ZnLuAlSe4 (I-4)

This crystal was modelled from ZnInAlTe4 (I-4; itself a constructed crystal) by replacing In by Lu, then replacing Te by Se. Relaxed with PBEsol (VASP) in place of PBEsol (GPAW), this cell has proportions that differ by 5%, so its geometry is uncertain.

PBEsol: plane-wave DFT (GPAW), gave the structure
HSE06: hybrid DFT (VASP), relaxed for itself
r2SCAN: meta-GGA DFT (GPAW), relaxed for itself

Computing times, on virtual CPUs of a shared AMD EPYC server
Method | k-points | One run
PBEsol (GPAW) | 5×5×5 | 5.4 min on 2 CPUs
r2SCAN (GPAW) | 5×5×5 | 12 min on 8 CPUs
DSH (VASP) | 3×3×3 | not given
HSE06 (VASP) | 3×3×3 | not given
One run is the wall time to compute the 7-atom cell from scratch, at fixed geometry with those k-points, plus any analysis of its bands, orbitals and charges, which differs between methods. One run of DSH (VASP) leaves out the run for its permittivity. Semilocal runs correct the energies, forces and stresses of HSE06 (VASP) for a coarse k-mesh, and a single run's time leaves them out.

The HSE06 k-mesh is coarse, which can put its gap about 0.05 eV off.

Property | PBEsol | HSE06 | r2SCAN
Band gap (eV) | 2.31 | 3.38 | 2.92
Formation energy (eV/atom) | −0.977 | −1.218 | −1.222
Volume per atom (Å³) | 26.36 | 27.91 | 27.42
Bulk modulus (GPa) | 23 | n/a | 33
Harmonic-mean electron mass (m_e) | 0.415 | 0.410 | n/a
Harmonic-mean hole mass (m_e) | 1.31 | 1.53 | 1.59

In PBEsol the gap is indirect; the valence edge is mainly Se p. In VASP, PBEsol gives a harmonic-mean hole mass of 1.20 m_e. LDA in the program VASP has no result, as it relaxes the crystal to another structure. The machine-learned potential PET-OMAD-S+D3(BJ) has no result, as it relaxes the crystal to another structure.

At 0 K, PBEsol finds no imaginary vibration at the zone centre, though PBEsol in the program VASP finds almost no stiffness against one strain.

The crystal is tetragonal, I-4 (No. 82), with a = 6.073 Å, c = 10.006 Å. Its sites are Al 2d (1/2, 0, 1/4); Zn 2a (0, 0, 0); Lu 2b (0, 0, 1/2); Se 8g (0.237, 0.231, 0.1398). Lu has 4 Se at 2.68 Å; Al has 4 Se at 2.40 Å; Zn has 4 Se at 2.45 Å.